Relaxed surfaces of GaAl31Sb38 (R3)

Miller indices refer to the conventional cell with roughly a = 15.1 Å, c = 31.7 Å. A slab's termination, or an adsorbate's site, needn't be the most stable one. Unless it was free, the lattice is the bulk crystal's, which may come from another functional.

A (10-11) slab (31 Al, 1 Ga and 38 Sb atoms), relaxed in r2SCAN+rVV10 with the first 26 atoms held:
70
Lattice="13.7025 0 0 -5.3986 12.5942 0 0 0 26.0465" pbc="T T F"
Ga 5.559 5.369 10.85
Sb 8.945 1.612 11.223
Sb -0.619 7.954 11.208
Al 9.674 4.177 11.532
Al 0.085 10.503 11.537
Sb 13.102 0.385 11.934
Sb 3.513 6.718 11.858
Al -0.003 2.986 12.21
Al 4.193 9.27 12.257
Sb 7.597 5.522 12.524
Sb -1.971 11.839 12.545
Al 8.326 8.07 12.843
Al 4.19 1.772 12.877
Sb 2.138 10.624 13.228
Sb 11.671 4.326 13.27
Al -1.316 6.879 13.541
Al 8.265 0.559 13.607
Sb 2.097 3.109 13.856
Sb 6.272 9.404 13.906
Al 2.767 5.659 14.194
Al 6.901 11.969 14.283
Sb 6.221 1.951 14.578
Sb -3.354 8.231 14.564
Al 7.074 4.471 14.934
Al -2.628 10.767 14.887
Sb 0.75 7.03 15.218
Sb -1.313 8.586 7.094
Sb 8.481 2.191 7.166
Sb 1.405 7.617 7.533
Al 8.115 4.561 8.077
Al -1.38 11.002 8.151
Sb -3.538 12.568 8.247
Sb 12.086 3.254 8.31
Sb 5.961 6.1 8.285
Al 2.541 9.628 8.741
Sb 10.376 5.311 9.241
Sb 0.907 11.642 9.232
Al 7.101 1.601 9.312
Al 2.65 2.232 9.342
Al 6.695 8.37 9.331
Al -2.498 7.852 9.384
Sb 11.211 0.791 9.691
Sb 4.872 10.194 9.823
Sb 0.731 4.013 9.858
Al 1.424 6.659 10.087
Sb 9.029 9.072 10.42
Sb 4.96 2.788 10.499
Al -3.988 11.674 10.754
Sb 10.355 0.794 15.225
Al 11.167 3.278 15.687
Al 1.58 9.593 15.65
Sb 4.891 5.97 15.805
Sb -4.678 12.216 15.866
Al 1.415 2.217 16.265
Al 5.58 8.582 16.382
Sb -0.472 11.054 16.554
Sb 8.949 4.301 16.772
Al 5.673 1.092 17.026
Al 9.565 7.067 17.146
Al -0.478 5.81 17.221
Al 3.63 12.383 17.241
Sb -0.659 3.234 17.577
Sb 3.427 9.753 17.572
Al 9.095 10.187 17.553
Al -2.138 9.504 17.894
Sb 3.435 2.183 18.042
Sb 5.096 4.369 18.086
Sb 7.451 8.318 18.257
Sb 7.919 1.96 18.423
Sb -2.04 7.094 18.87

A (10-11) slab (31 Al, 1 Ga and 38 Sb atoms), relaxed in r2SCAN+rVV10 with the first 26 atoms held:
70
Lattice="13.7025 0 0 -5.3986 12.5942 0 0 0 26.0465" pbc="T T F"
Ga 5.559 5.369 10.85
Sb 8.945 1.612 11.223
Sb -0.619 7.954 11.208
Al 9.674 4.177 11.532
Al 0.085 10.503 11.537
Sb 13.102 0.385 11.934
Sb 3.513 6.718 11.858
Al -0.003 2.986 12.21
Al 4.193 9.27 12.257
Sb 7.597 5.522 12.524
Sb -1.971 11.839 12.545
Al 8.326 8.07 12.843
Al 4.19 1.772 12.877
Sb 2.138 10.624 13.228
Sb 11.671 4.326 13.27
Al -1.316 6.879 13.541
Al 8.265 0.559 13.607
Sb 2.097 3.109 13.856
Sb 6.272 9.404 13.906
Al 2.767 5.659 14.194
Al 6.901 11.969 14.283
Sb 6.221 1.951 14.578
Sb -3.354 8.231 14.564
Al 7.074 4.471 14.934
Al -2.628 10.767 14.887
Sb 0.75 7.03 15.218
Sb 8.398 2.209 7.137
Sb -1.313 8.584 7.091
Sb 1.407 7.621 7.531
Al 8.106 4.577 8.077
Al -1.383 11.002 8.146
Sb -3.542 12.566 8.241
Sb 12.129 3.259 8.316
Sb 5.958 6.118 8.288
Al 2.543 9.635 8.737
Sb 10.384 5.296 9.235
Sb 0.903 11.642 9.23
Al 7.088 1.601 9.32
Al 2.655 2.226 9.334
Al 6.701 8.385 9.332
Al -2.497 7.845 9.38
Sb 11.224 0.781 9.704
Sb 4.871 10.201 9.824
Sb 0.747 4.016 9.867
Al 1.427 6.669 10.086
Sb 9.035 9.072 10.42
Sb 4.955 2.79 10.502
Al -3.983 11.675 10.752
Sb 10.355 0.795 15.221
Al 11.168 3.278 15.689
Al 1.574 9.595 15.652
Sb 4.893 5.953 15.803
Sb -4.677 12.22 15.859
Al 1.434 2.216 16.273
Al 5.572 8.565 16.379
Sb -0.474 11.061 16.552
Sb 8.95 4.299 16.771
Al 5.657 1.107 17.031
Al 9.563 7.061 17.15
Al -0.479 5.809 17.222
Al 3.625 12.387 17.24
Al 9.093 10.18 17.535
Sb -0.652 3.232 17.57
Sb 3.427 9.754 17.567
Al -2.14 9.5 17.879
Sb 3.426 2.174 18.075
Sb 5.061 4.391 18.124
Sb 7.448 8.317 18.252
Sb 7.912 1.961 18.422
Sb -2.039 7.095 18.87

A (10-11) slab (31 Al, 1 Ga and 38 Sb atoms), relaxed in r2SCAN+rVV10 with the first 26 atoms held:
70
Lattice="13.7025 0 0 -5.3986 12.5942 0 0 0 26.9846" pbc="T T F"
Sb 8.961 9.154 11.442
Sb 4.847 2.847 11.461
Al -3.933 11.713 11.671
Ga 5.559 5.369 11.788
Sb -0.619 7.954 12.146
Sb 8.945 1.612 12.161
Al 9.674 4.177 12.47
Al 0.085 10.503 12.475
Sb 3.513 6.718 12.797
Sb 13.102 0.385 12.872
Al -0.003 2.986 13.148
Al 4.193 9.27 13.195
Sb 7.597 5.522 13.462
Sb -1.971 11.839 13.483
Al 4.19 1.772 13.815
Al 8.326 8.07 13.781
Sb 11.671 4.326 14.208
Sb 2.138 10.624 14.166
Al 8.265 0.559 14.545
Al -1.316 6.879 14.479
Sb 2.097 3.109 14.794
Sb 6.272 9.404 14.845
Al 2.767 5.659 15.132
Al 6.901 11.969 15.221
Sb 6.221 1.951 15.516
Sb -3.354 8.231 15.502
Sb -2.294 8.866 7.911
Sb 8.472 2.22 8.155
Sb 2.225 7.331 8.555
Al 8.057 4.597 9.018
Al 0.032 8.621 8.96
Al -1.664 11.143 9.061
Sb 1.707 0.184 9.192
Sb 11.994 3.297 9.183
Sb 5.926 6.15 9.221
Al 2.751 9.602 9.719
Sb 0.805 11.484 10.047
Sb 10.317 5.342 10.173
Al 7.041 1.63 10.269
Al 2.544 2.398 10.295
Al 6.672 8.408 10.297
Al -2.661 7.891 10.405
Sb 11.227 0.852 10.606
Sb 0.598 4.094 10.784
Sb 4.962 10.332 10.845
Al 1.491 6.625 11.074
Al 6.836 4.544 15.806
Al -2.608 10.785 15.878
Sb 10.359 0.85 16.142
Sb 0.743 7.104 16.201
Al 11.075 3.369 16.634
Al 1.46 9.763 16.627
Sb 4.864 6.077 16.771
Sb -4.804 11.824 16.978
Al 1.4 2.002 17.246
Al 5.569 8.769 17.338
Sb 8.845 4.531 17.577
Sb -0.572 11.297 17.576
Al 9.514 7.309 17.948
Al -0.569 5.707 18.106
Al -1.175 8.887 18.123
Al 8.997 0.001 18.215
Al 5.714 2.252 18.179
Sb -0.694 3.15 18.459
Sb 3.37 9.926 18.494
Sb 7.904 9.46 18.675
Sb 3.277 2.013 19.128
Sb 4.634 4.577 19.172
Sb 8.096 2.261 19.418
Sb -2.115 7.126 19.718

A (01-12) slab (62 Al, 2 Ga and 76 Sb atoms), relaxed in r2SCAN+rVV10 with the first 82 atoms held:
140
Lattice="13.7025 0 0 0 15.0854 0 0 0 34.5524" pbc="T T F"
Al 8.301 5.026 11.71
Sb 4.948 8.819 11.721
Sb 4.891 1.224 11.78
Al 8.326 12.588 11.79
Sb 0.822 2.51 12.3
Al 4.275 6.283 12.258
Sb 0.823 10.041 12.258
Al 4.085 13.829 12.414
Sb 10.401 3.782 12.795
Ga 0.16 7.543 12.804
Sb 10.436 11.335 12.837
Al 0.274 15.014 12.839
Al 9.65 1.294 13.399
Sb 6.272 4.98 13.418
Al 9.739 8.838 13.422
Sb 6.256 12.622 13.438
Sb 2.198 6.294 13.928
Al 5.648 10.105 13.981
Al 5.454 2.5 14.077
Sb 2.218 13.984 14.284
Sb 11.775 0.009 14.407
Al 1.582 11.436 14.419
Al 1.675 3.734 14.531
Sb 11.817 7.543 14.488
Al 11.071 5.038 15.039
Sb 7.604 1.239 15.075
Sb 7.685 8.804 15.088
Al 11.091 12.594 15.1
Al 6.988 6.291 15.625
Sb 3.563 10.086 15.628
Sb 3.427 2.2 15.753
Al 6.837 13.842 15.757
Sb 13.201 3.851 16.134
Sb 13.184 11.25 16.113
Al 2.928 7.564 16.161
Sb 9.01 12.592 16.743
Sb 12.837 1.097 16.83
Sb 9.054 5.039 16.75
Al 12.497 8.752 16.77
Sb 4.64 13.987 17.226
Al 8.35 2.527 17.262
Sb 4.949 6.282 17.32
Al 8.389 10.067 17.327
Al 4.293 3.721 17.719
Al 4.371 11.436 17.814
Sb 0.874 7.511 17.866
Sb 0.341 12.893 18.296
Sb 10.445 1.273 18.397
Sb 10.442 8.786 18.436
Al 0.159 5.008 18.465
Sb 6.326 2.489 18.984
Al 9.767 6.27 19
Sb 6.333 10.06 19.001
Al 9.794 13.815 18.961
Al 5.693 15.001 19.411
Al 5.676 7.543 19.544
Sb 2.305 11.232 19.548
Sb 2.314 3.844 19.559
Sb 1.548 1.096 19.762
Al 1.503 8.746 20.145
Sb 11.851 12.536 20.104
Sb 11.831 5.056 20.169
Al 11.181 2.53 20.645
Sb 7.721 6.286 20.686
Al 11.171 9.996 20.688
Sb 7.752 13.836 20.674
Al 7.072 3.757 21.194
Sb 3.622 7.543 21.236
Al 7.096 11.307 21.223
Sb 3.72 15.07 21.262
Sb 13.252 1.277 21.806
Al 2.902 12.569 21.796
Al 2.927 5.045 21.876
Sb 13.195 8.767 21.866
Sb 9.127 2.498 22.344
Al 12.579 13.825 22.344
Sb 9.126 10.053 22.385
Al 12.389 6.286 22.5
Ga 8.464 0 22.89
Sb 5.037 3.792 22.922
Al 8.578 7.471 22.924
Sb 5.002 11.324 22.88
Sb 9.672 6.368 7.244
Sb 5.486 0.472 7.658
Sb 2.723 1.278 8.124
Sb 6.822 5.905 8.076
Sb 2.302 8.787 8.154
Al 10.132 4.053 8.415
Sb 12.19 2.441 8.598
Sb 11.491 10.294 8.73
Al 10.034 12.928 8.664
Al 5.77 13.311 8.943
Al 10.819 7.679 9.299
Sb 7.787 11.655 9.288
Al 0.028 9.104 9.359
Al 1.813 14.271 9.378
Al 11.113 0.121 9.463
Sb 7.778 3.648 9.522
Al 1.876 6.535 9.471
Sb 6.901 8.393 9.613
Sb 3.867 4.955 9.928
Al 6.756 1.183 9.952
Sb 3.556 12.473 10.113
Sb 13.071 6.373 10.461
Al 2.882 9.927 10.501
Al 2.905 2.512 10.568
Sb 13.171 13.853 10.557
Al 12.436 3.613 11.031
Sb 8.973 0.061 11.13
Al 12.425 11.31 11.082
Sb 9.043 7.521 11.246
Al 4.306 8.864 23.443
Sb 0.886 12.556 23.4
Al 4.312 1.205 23.56
Sb 0.875 5.078 23.603
Sb 10.446 13.799 23.946
Al 0.043 10.158 24.103
Al 0.194 2.469 24.212
Sb 10.496 6.343 24.347
Sb 6.353 7.495 24.515
Sb 6.37 14.845 24.597
Al 9.853 3.704 24.675
Al 10.006 11.263 24.651
Sb 2.191 0.972 25.237
Sb 2.317 9.174 25.189
Al 5.807 4.967 25.298
Al 5.513 12.261 25.284
Al 2.203 6.451 25.521
Al 1.547 13.371 25.827
Al 11.815 15.01 25.834
Sb 11.936 2.55 25.98
Al 6.29 1.972 26.052
Sb 12.08 10.52 26.16
Sb 8.17 8.573 26.348
Sb 7.826 11.292 26.301
Al 3.828 2.725 26.35
Sb 7.937 3.894 26.535
Sb 3.349 11.511 26.791
Sb 3.812 5.23 27.151
Sb 12.971 13.099 27.249

A (02-21) slab (62 Al, 2 Ga and 76 Sb atoms), relaxed in r2SCAN+rVV10 with the first 52 atoms held:
140
Lattice="15.0854 0 0 -7.5427 21.6003 0 0 0 26.588" pbc="T T F"
Al 7.543 11.235 10.903
Al 3.734 0.316 10.999
Sb 6.441 21.321 11.034
Sb 3.851 2.989 11.4
Sb 11.25 2.994 11.373
Sb 7.543 13.842 11.439
Sb -0.016 13.767 11.508
Al 8.752 3.909 11.634
Al -2.517 14.74 11.598
Al 5.045 14.755 11.681
Sb 1.097 3.636 11.846
Sb 1.273 6.483 12.115
Sb 8.786 6.504 12.148
Sb -2.563 17.331 12.162
Sb 5.079 17.355 12.171
Al -1.27 7.322 12.309
Al 6.27 7.364 12.331
Al 2.562 18.146 12.368
Al -5.043 18.362 12.362
Sb -1.249 9.927 12.871
Sb 6.286 9.961 12.867
Sb 2.544 20.759 12.851
Sb -5.343 20.937 12.898
Al 3.757 10.771 13.013
Al 11.307 10.764 13.05
Al 0.022 21.569 13.025
Sb -3.761 13.389 13.538
Sb 7.511 2.582 13.574
Sb 3.792 13.378 13.591
Sb 12.893 3.254 13.705
Al 8.837 14.335 13.722
Al 5.008 3.493 13.77
Al 1.295 14.267 13.784
Sb 8.782 16.927 14.248
Sb 12.536 6.037 14.281
Sb 5.056 6.085 14.329
Sb 1.261 16.861 14.298
Al 2.53 6.882 14.447
Al -1.251 17.728 14.447
Al 9.996 6.911 14.48
Al 6.299 17.924 14.493
Sb 6.444 20.553 14.766
Sb 2.498 9.491 14.99
Sb 10.053 9.511 15.026
Sb -1.26 20.323 14.995
Al -3.822 21.09 15.04
Al 7.471 10.247 15.247
Ga 0 10.332 15.163
Al 3.893 21.065 15.161
Sb 1.096 2.871 15.566
Sb 7.552 12.927 15.606
Sb 0 12.927 15.697
Sb 3.767 3.581 7.035
Sb 7.502 14.284 7.11
Sb 11.307 3.472 7.163
Sb 1.449 7.525 7.618
Sb 9.026 7.457 7.628
Sb -2.029 15.486 7.623
Sb -2.372 18.31 7.684
Sb 5.285 18.253 7.727
Al 1.79 4.925 7.931
Al 9.303 4.847 7.977
Al 5.525 15.629 8.092
Sb 10.322 0.135 8.325
Sb -1.028 10.977 8.302
Sb 2.851 0.195 8.416
Sb 6.611 11.005 8.368
Al -0.841 8.348 8.611
Al 6.762 8.336 8.642
Al 2.979 19.069 8.655
Al -4.653 19.156 8.693
Sb 0.59 15.075 9.03
Sb -0.037 3.45 9.201
Al 0.448 0.806 9.273
Ga 8.028 0.895 9.28
Sb 7.467 3.465 9.314
Al 4.878 4.269 9.273
Al 12.478 4.27 9.349
Al -3.345 11.684 9.278
Al 8.612 15.099 9.339
Al 4.32 11.799 9.365
Sb -3.88 14.272 9.38
Sb 3.681 14.326 9.446
Sb 5.036 6.859 10.007
Sb 12.56 6.871 10.002
Al 2.522 7.75 10.046
Al 10.024 7.726 10.086
Sb 1.17 17.695 10.05
Sb 8.752 17.693 10.074
Al -1.35 18.578 10.118
Al 6.289 18.78 10.176
Sb 2.519 10.344 10.694
Sb 10.052 10.312 10.746
Sb -1.246 21.161 10.745
Al 11.404 0.372 10.784
Al -0.039 11.185 10.803
Sb 3.825 2.089 15.752
Sb 11.254 2.089 15.773
Al 8.699 2.881 15.942
Al -2.612 13.691 15.947
Al 5.011 13.687 15.951
Sb 8.731 5.497 16.332
Sb 5.076 16.432 16.416
Sb -2.521 16.459 16.446
Sb 1.239 5.815 16.528
Al -5.178 17.297 16.619
Al 6.276 6.433 16.707
Al -1.392 6.548 16.658
Al 2.485 17.323 16.657
Al 5.142 19.332 17.038
Sb -1.439 9.17 17.136
Sb -5.133 19.949 17.09
Sb 2.563 19.941 17.249
Al 0.026 20.837 17.318
Al 7.463 21.046 17.311
Sb 6.595 8.998 17.372
Al 3.946 9.969 17.436
Al 11.018 10.099 17.427
Al 1.778 13.653 17.53
Al -2.706 19.247 17.545
Al 5.468 2.932 17.639
Al 12.876 3.14 17.61
Al 1.085 8.484 17.647
Sb 0.161 1.995 18.112
Sb 7.748 1.748 18.153
Al 10.212 6.585 18.194
Sb -3.657 12.625 18.152
Sb 4.059 12.553 18.165
Sb 8.644 13.207 18.228
Al -0.621 17.13 18.22
Al 6.862 17.184 18.266
Al 3.083 6.448 18.378
Sb 12.557 5.464 18.843
Sb 1.609 15.944 18.809
Sb 9.087 15.964 18.82
Sb 5.315 5.205 18.912
Sb 9.134 8.878 19.044
Sb 6.416 19.548 19.297
Sb -0.968 19.443 19.424
Sb 2.8 8.784 19.584

A (02-21) slab (62 Al, 2 Ga and 76 Sb atoms), relaxed in r2SCAN+rVV10 with the first 52 atoms held:
140
Lattice="15.0854 0 0 -7.5427 21.6003 0 0 0 26.588" pbc="T T F"
Al 7.543 11.235 10.903
Al 3.734 0.316 10.999
Sb 6.441 21.321 11.034
Sb 3.851 2.989 11.4
Sb 11.25 2.994 11.373
Sb 7.543 13.842 11.439
Sb -0.016 13.767 11.508
Al 8.752 3.909 11.634
Al -2.517 14.74 11.598
Al 5.045 14.755 11.681
Sb 1.097 3.636 11.846
Sb 1.273 6.483 12.115
Sb 8.786 6.504 12.148
Sb -2.563 17.331 12.162
Sb 5.079 17.355 12.171
Al -1.27 7.322 12.309
Al 6.27 7.364 12.331
Al 2.562 18.146 12.368
Al -5.043 18.362 12.362
Sb -1.249 9.927 12.871
Sb 6.286 9.961 12.867
Sb 2.544 20.759 12.851
Sb -5.343 20.937 12.898
Al 3.757 10.771 13.013
Al 11.307 10.764 13.05
Al 0.022 21.569 13.025
Sb -3.761 13.389 13.538
Sb 7.511 2.582 13.574
Sb 3.792 13.378 13.591
Sb 12.893 3.254 13.705
Al 8.837 14.335 13.722
Al 5.008 3.493 13.77
Al 1.295 14.267 13.784
Sb 8.782 16.927 14.248
Sb 12.536 6.037 14.281
Sb 5.056 6.085 14.329
Sb 1.261 16.861 14.298
Al 2.53 6.882 14.447
Al -1.251 17.728 14.447
Al 9.996 6.911 14.48
Al 6.299 17.924 14.493
Sb 6.444 20.553 14.766
Sb 2.498 9.491 14.99
Sb 10.053 9.511 15.026
Sb -1.26 20.323 14.995
Al -3.822 21.09 15.04
Al 7.471 10.247 15.247
Ga 0 10.332 15.163
Al 3.893 21.065 15.161
Sb 1.096 2.871 15.566
Sb 7.552 12.927 15.606
Sb 0 12.927 15.697
Sb 3.756 3.563 7.048
Sb 11.329 3.483 7.149
Sb 7.56 14.387 7.057
Sb 1.45 7.526 7.621
Sb 9.02 7.46 7.629
Sb -2.012 15.487 7.634
Sb -2.365 18.309 7.685
Sb 5.281 18.287 7.727
Al 1.782 4.926 7.936
Al 9.32 4.853 7.968
Al 5.561 15.665 8.06
Sb 10.31 0.126 8.33
Sb -1.027 10.976 8.301
Sb 2.852 0.198 8.414
Sb 6.612 10.968 8.375
Al -0.842 8.347 8.613
Al 6.748 8.324 8.642
Al 2.969 19.073 8.659
Al -4.651 19.154 8.685
Sb 0.618 15.063 9.034
Sb -0.042 3.447 9.202
Al 0.447 0.804 9.273
Ga 8.023 0.894 9.283
Sb 7.479 3.468 9.307
Al 4.89 4.267 9.278
Al 12.476 4.271 9.348
Al -3.343 11.685 9.278
Al 8.615 15.11 9.334
Al 4.332 11.792 9.358
Sb -3.875 14.274 9.38
Sb 3.723 14.331 9.417
Sb 5.032 6.85 10.012
Sb 12.557 6.872 10.004
Al 2.523 7.755 10.049
Al 10.021 7.729 10.086
Sb 1.17 17.691 10.054
Sb 8.756 17.701 10.08
Al -1.349 18.575 10.119
Al 6.29 18.781 10.177
Sb 10.053 10.315 10.747
Sb 2.522 10.351 10.693
Sb -1.248 21.159 10.747
Al 11.402 0.371 10.784
Al -0.041 11.183 10.803
Sb 3.83 2.091 15.753
Sb 11.254 2.091 15.768
Al 8.7 2.886 15.941
Al -2.612 13.689 15.946
Al 5.011 13.684 15.953
Sb 8.734 5.502 16.338
Sb 5.077 16.429 16.416
Sb -2.517 16.455 16.445
Sb 1.246 5.799 16.524
Al -5.172 17.29 16.615
Al 6.278 6.446 16.706
Al -1.385 6.535 16.655
Al 2.487 17.324 16.657
Al 5.137 19.32 17.034
Sb -1.431 9.159 17.13
Sb -5.123 19.94 17.088
Sb 2.562 19.943 17.25
Al 0.025 20.834 17.318
Al 7.47 21.019 17.314
Sb 6.593 9.007 17.38
Al 3.952 9.965 17.422
Al 11.023 10.087 17.431
Al 1.778 13.651 17.53
Al 5.476 2.934 17.639
Al 12.886 3.129 17.603
Al 1.089 8.492 17.644
Al -2.698 19.24 17.554
Sb 0.168 1.974 18.105
Sb 7.754 1.746 18.152
Al 10.235 6.582 18.191
Sb 4.054 12.546 18.164
Sb -3.649 12.618 18.15
Sb 8.65 13.203 18.227
Al -0.615 17.128 18.22
Al 6.862 17.18 18.27
Al 3.093 6.453 18.37
Sb 12.575 5.45 18.841
Sb 1.614 15.943 18.809
Sb 9.092 15.963 18.817
Sb 5.321 5.207 18.91
Sb 9.165 8.867 19.05
Sb 6.401 19.539 19.301
Sb -0.958 19.441 19.43
Sb 2.799 8.785 19.576
